Relaxed surfaces of Sc4S12Cs7V (P3m1)

Miller indices refer to the conventional cell with roughly a = 7.8 Å, c = 13.6 Å. A slab's termination, or an adsorbate's site, needn't be the most stable one. Unless it was free, the lattice is the bulk crystal's, which may come from another functional.

A (11-20) slab (21 Cs, 36 S, 12 Sc and 3 V atoms), relaxed in r2SCAN with the first 36 atoms held:
72
Lattice="13.3572 0 0 0 13.5222 0 0 0 28.1387" pbc="T T F"
S 6.497 10.045 11.951
Cs 3.812 1.113 12.094
S 12.023 1.112 12.092
Sc 13.31 3.377 12.124
S 1.385 5.614 12.082
Cs 9.366 5.628 12.107
Cs 3.812 7.874 12.142
S 12.023 7.873 12.143
Sc 13.31 10.138 12.111
Cs 9.366 12.389 12.128
S 1.385 12.375 12.153
S 6.497 3.284 12.284
Sc 13.31 0.007 14.069
S 6.497 0.193 14.069
S 1.381 2.254 14.069
V 7.198 2.254 14.069
S 9.278 2.254 14.069
Cs 3.812 4.535 14.069
S 12.023 4.537 14.069
Sc 13.349 6.761 14.069
Cs 9.366 9.027 14.069
S 1.385 9.056 14.069
Cs 4.028 11.268 14.069
S 11.937 11.268 14.069
S 6.497 3.284 15.854
Cs 3.812 1.113 16.045
S 12.023 1.112 16.047
Sc 13.31 3.377 16.015
Cs 9.366 5.628 16.031
Cs 3.812 7.874 15.997
S 12.023 7.873 15.995
Sc 13.31 10.138 16.027
S 1.385 12.375 15.986
Cs 9.366 12.389 16.011
S 1.385 5.614 16.056
S 6.497 10.045 16.188
Cs 2.523 8.206 7.106
Cs 10.304 10.425 7.734
S 0.903 5.548 8.107
S 12.271 1.187 8.199
Sc 13.28 3.347 8.718
S 7.18 11.238 8.773
S 5.341 8.201 9.127
Cs 3.91 4.795 9.567
Cs 3.71 11.281 9.637
V 6.973 9.432 9.923
Cs 9.431 2.081 10.039
S 8.792 8.354 9.952
S 1.298 8.839 10.133
Sc 13.228 0.047 10.316
S 1.489 2.307 10.252
S 11.844 4.485 10.328
Sc 0.068 6.709 10.347
S 12.074 11.428 10.261
Sc 13.228 0.047 17.822
S 11.844 4.485 17.811
Sc 0.068 6.709 17.792
S 1.489 2.307 17.887
S 12.074 11.428 17.877
S 1.298 8.839 18.006
Cs 9.431 2.081 18.1
S 8.792 8.354 18.186
V 6.973 9.432 18.216
Cs 3.71 11.281 18.502
Cs 3.91 4.795 18.572
S 5.341 8.201 19.011
Sc 13.28 3.347 19.421
S 7.18 11.238 19.366
S 12.271 1.187 19.939
S 0.903 5.548 20.031
Cs 10.304 10.425 20.404
Cs 2.523 8.206 21.033

A (0001) slab (7 Cs, 12 S, 4 Sc and 1 V atoms), relaxed in r2SCAN with the first 12 atoms held:
24
Lattice="7.807 0 0 -3.9035 6.7611 0 0 0 29.5209" pbc="T T F"
S 0 4.507 13.44
Cs 1.962 1.133 13.528
Cs 5.845 1.133 13.528
Cs 3.904 4.495 13.528
S 3.904 2.254 16.099
S 0 2.224 16.184
S -1.977 5.649 16.184
S 1.977 5.649 16.184
Sc 0 0 17.51
Sc -1.945 3.384 17.472
Sc 1.945 3.384 17.472
Sc 0 6.754 17.472
Cs 3.904 2.254 8.547
S -1.791 3.474 10.723
S 1.791 3.474 10.723
S 0 6.575 10.723
V 0 4.507 11.337
S 0 4.507 18.922
S 1.984 1.146 18.952
S 5.823 1.146 18.952
S 3.904 4.47 18.952
Cs 0 2.248 21.166
Cs -1.956 5.637 21.166
Cs 1.956 5.637 21.166

A (10-11) slab (14 Cs, 24 S, 8 Sc and 2 V atoms), relaxed in r2SCAN with the first 24 atoms held:
48
Lattice="7.807 0 0 3.9035 14.9709 0 0 0 26.1994" pbc="T T F"
V 3.904 5.404 10.817
S 5.82 13.671 11.189
S 9.794 13.671 11.189
Cs 3.904 1.353 11.323
Cs 7.807 1.558 11.396
S 2.119 4.313 11.42
S 5.688 4.313 11.42
Sc 3.904 11.872 11.573
Sc 7.807 11.91 11.584
S 3.904 7.26 11.756
Cs 7.807 7.333 11.807
S 5.881 10.224 11.977
S 9.733 10.224 11.977
S 3.904 12.132 14.222
S 7.807 12.117 14.26
Cs 5.879 14.816 14.302
Cs 9.735 14.816 14.302
Sc 5.849 10.35 14.579
Sc 9.765 10.35 14.579
S 7.807 2.656 14.694
Cs 1.941 5.815 14.807
Cs 5.866 5.815 14.807
S 7.807 8.615 14.968
S 3.904 8.678 15.033
Cs 1.965 2.911 7.935
Cs 5.842 2.911 7.935
S 3.904 0.133 8.158
S 7.807 0.122 8.157
S 3.904 5.721 8.624
Sc 5.849 13.493 8.773
Sc 9.765 13.493 8.773
Cs 5.749 8.951 8.924
Cs 9.865 8.951 8.924
S 3.904 11.732 8.866
S 7.807 11.732 8.887
V 7.807 2.31 16.867
S 5.879 10.703 17.161
S 9.735 10.703 17.161
S 1.774 1.181 17.413
S 6.033 1.181 17.413
Sc 7.807 8.821 17.436
Sc 3.904 8.9 17.448
S 7.807 4.188 17.774
Cs 7.807 13.365 17.767
S 1.983 7.411 18.038
S 5.824 7.411 18.038
Cs 3.904 13.265 18.224
Cs 3.904 4.467 18.696

A (10-10) slab (14 Cs, 24 S, 8 Sc and 2 V atoms), relaxed in r2SCAN with the first 24 atoms held:
48
Lattice="7.807 0 0 0 13.3572 0 0 0 30.8216" pbc="T T F"
Cs 3.904 3.812 12.533
Cs 0 4.028 12.505
S 0 11.937 12.505
S 3.904 12.023 12.534
S 1.916 1.385 13.611
S 5.891 1.385 13.611
Cs 1.941 9.366 13.626
Cs 5.866 9.366 13.626
Sc 0 13.31 14.766
Sc 3.904 13.349 14.758
S 0 6.497 14.951
Cs 1.976 3.812 15.871
Cs 5.831 3.812 15.871
S 1.977 12.023 15.871
S 5.83 12.023 15.871
S 0 1.381 17.012
V 0 7.198 17.012
S 0 9.278 17.012
Cs 3.904 9.366 17.024
S 3.904 1.385 17.053
S 1.785 6.497 18.043
S 6.022 6.497 18.043
Sc 1.945 13.31 18.135
Sc 5.862 13.31 18.135
S 3.904 6.128 7.74
Cs 1.961 3.337 8.479
Cs 5.846 3.337 8.479
Cs 0 8.535 9.47
V 3.904 6.808 9.767
S 3.904 8.915 9.918
S 0 1.181 10.265
S 3.904 1.219 10.275
S 2.109 6.024 10.743
S 5.698 6.024 10.743
Sc 1.954 0.097 11.556
Sc 5.853 0.097 11.556
S 3.904 11.83 19.111
S 0 11.892 19.097
Cs 3.904 3.865 19.604
Cs 0 3.903 19.812
S 1.966 1.315 20.325
S 5.841 1.315 20.325
Cs 1.873 9.418 20.425
Cs 5.934 9.418 20.425
Sc 0 13.083 21.277
Sc 3.904 13.059 21.296
S 1.947 12.014 22.409
S 5.86 12.014 22.409
